Relaxed point defects in AgCs4I3 (P4/mmm)

Each is one defect in a periodic cell, named by the atoms that it adds and removes. Nearby atoms may have rearranged, and its site needn't be the most stable one. Unless it was free, the lattice is the bulk crystal's, which may come from another functional.

One I vacancy (Ag8Cs32I23, net moment 1 μB), relaxed in r2SCAN+rVV10:
63
Lattice="9.0038 9.0038 0 0 18.0077 0 0 0 18.0126" pbc="T T T"
Ag 0 4.522 0.008
Ag 4.502 4.502 0.005
Ag 0 9.004 0.013
Ag 4.482 9.004 0.008
Ag 0 13.486 0.008
Ag 4.502 13.506 0.005
Ag 4.522 18.008 0.008
Ag 0 0 0.085
Cs 2.264 2.264 2.175
Cs 6.74 6.74 2.175
Cs 2.253 6.751 2.197
Cs 2.253 11.256 2.197
Cs 6.74 11.268 2.175
Cs 2.264 15.744 2.175
Cs 6.751 15.755 2.197
Cs 6.751 20.26 2.197
I 0 4.464 4.467
I 4.502 4.502 4.472
I 0 9.004 4.465
I 4.54 9.004 4.467
I 0 13.544 4.467
I 4.502 13.506 4.472
I 4.464 18.008 4.467
Cs 2.264 2.264 6.741
Cs 6.74 6.74 6.741
Cs 2.248 6.756 6.735
Cs 2.248 11.252 6.735
Cs 6.74 11.268 6.741
Cs 2.264 15.743 6.741
Cs 6.756 15.76 6.735
Cs 6.756 20.255 6.735
I 0 0 8.963
I 0 4.501 9.011
I 4.502 4.502 9.012
I 0 9.004 9.016
I 4.503 9.004 9.011
I 0 13.507 9.011
I 4.502 13.506 9.012
I 4.501 18.008 9.011
Cs 2.254 2.254 11.299
Cs 2.251 6.752 11.303
Cs 6.75 6.75 11.299
Cs 2.251 11.255 11.303
Cs 6.75 11.257 11.299
Cs 2.254 15.754 11.299
Cs 6.752 15.756 11.303
Cs 6.752 20.259 11.303
I 0 0 13.537
I 0 4.498 13.565
I 4.502 4.502 13.567
I 0 9.004 13.565
I 4.506 9.004 13.565
I 0 13.51 13.565
I 4.502 13.506 13.567
I 4.498 18.008 13.565
Cs 2.239 2.239 15.839
Cs 2.251 6.753 15.833
Cs 6.764 6.764 15.839
Cs 6.764 11.243 15.839
Cs 2.251 11.255 15.833
Cs 2.239 15.768 15.839
Cs 6.753 15.757 15.833
Cs 6.753 20.259 15.833
